Relaxed crystal structures

EuTl2 (P63/mmc), relaxed in r2SCAN:
{"group": "P6_3/mmc", "cell": {"a": 5.089, "c": 8.028}, "sites": [["Eu", "2b", 0, 0, 0.25], ["Tl", "4f", "1/3", "2/3", 0.0476]]}

Zr2Tl3C (P63/mmc), relaxed in r2SCAN:
{"group": "P6_3/mmc", "cell": {"a": 3.366, "c": 27.366}, "sites": [["C", "2a", 0, 0, 0], ["Zr", "4f", "1/3", "2/3", 0.0453], ["Tl", "4f", "2/3", "1/3", 0.1391], ["Tl", "2c", "1/3", "2/3", 0.25]]}

Zr2Tl3C (P63/mmc), no spin, relaxed in r2SCAN:
{"group": "P6_3/mmc", "cell": {"a": 3.363, "c": 27.386}, "sites": [["C", "2a", 0, 0, 0], ["Zr", "4f", "1/3", "2/3", 0.0453], ["Tl", "4f", "2/3", "1/3", 0.1392], ["Tl", "2b", 0, 0, 0.25]]}

BaHgTl (P63/mmc), relaxed in r2SCAN:
{"group": "P6_3/mmc", "cell": {"a": 5.274, "c": 16.535}, "sites": [["Ba", "2a", 0, 0, 0], ["Ba", "2b", 0, 0, 0.25], ["Tl", "4f", "1/3", "2/3", 0.1388], ["Hg", "4f", "2/3", "1/3", 0.123]]}

BaCdTl (P63/mmc), relaxed in r2SCAN:
{"group": "P6_3/mmc", "cell": {"a": 5.271, "c": 16.711}, "sites": [["Ba", "2a", 0, 0, 0], ["Ba", "2b", 0, 0, 0.25], ["Tl", "4f", "1/3", "2/3", 0.1372], ["Cd", "4f", "2/3", "1/3", 0.125]]}

RaCdTl (P63/mmc), relaxed in r2SCAN:
{"group": "P6_3/mmc", "cell": {"a": 5.337, "c": 17.616}, "sites": [["Ra", "2a", 0, 0, 0], ["Ra", "2b", 0, 0, 0.25], ["Tl", "4f", "1/3", "2/3", 0.1358], ["Cd", "4f", "2/3", "1/3", 0.1249]]}

BaMgTl (P63/mmc), relaxed in r2SCAN:
{"group": "P6_3/mmc", "cell": {"a": 5.298, "c": 16.995}, "sites": [["Ba", "2a", 0, 0, 0], ["Ba", "2b", 0, 0, 0.25], ["Tl", "4f", "1/3", "2/3", 0.1334], ["Mg", "4f", "2/3", "1/3", 0.1266]]}

KBaCd2Tl2 (P63/mmc), relaxed in r2SCAN:
{"group": "P6_3/mmc", "cell": {"a": 5.295, "c": 16.877}, "sites": [["K", "2a", 0, 0, 0], ["Ba", "2b", 0, 0, 0.25], ["Tl", "4f", "1/3", "2/3", 0.1423], ["Cd", "4f", "2/3", "1/3", 0.1335]]}

BaZnTl (P63/mmc), relaxed in r2SCAN:
{"group": "P6_3/mmc", "cell": {"a": 5.049, "c": 16.997}, "sites": [["Ba", "2a", 0, 0, 0], ["Ba", "2b", 0, 0, 0.25], ["Tl", "4f", "1/3", "2/3", 0.1331], ["Zn", "4f", "2/3", "1/3", 0.1247]]}
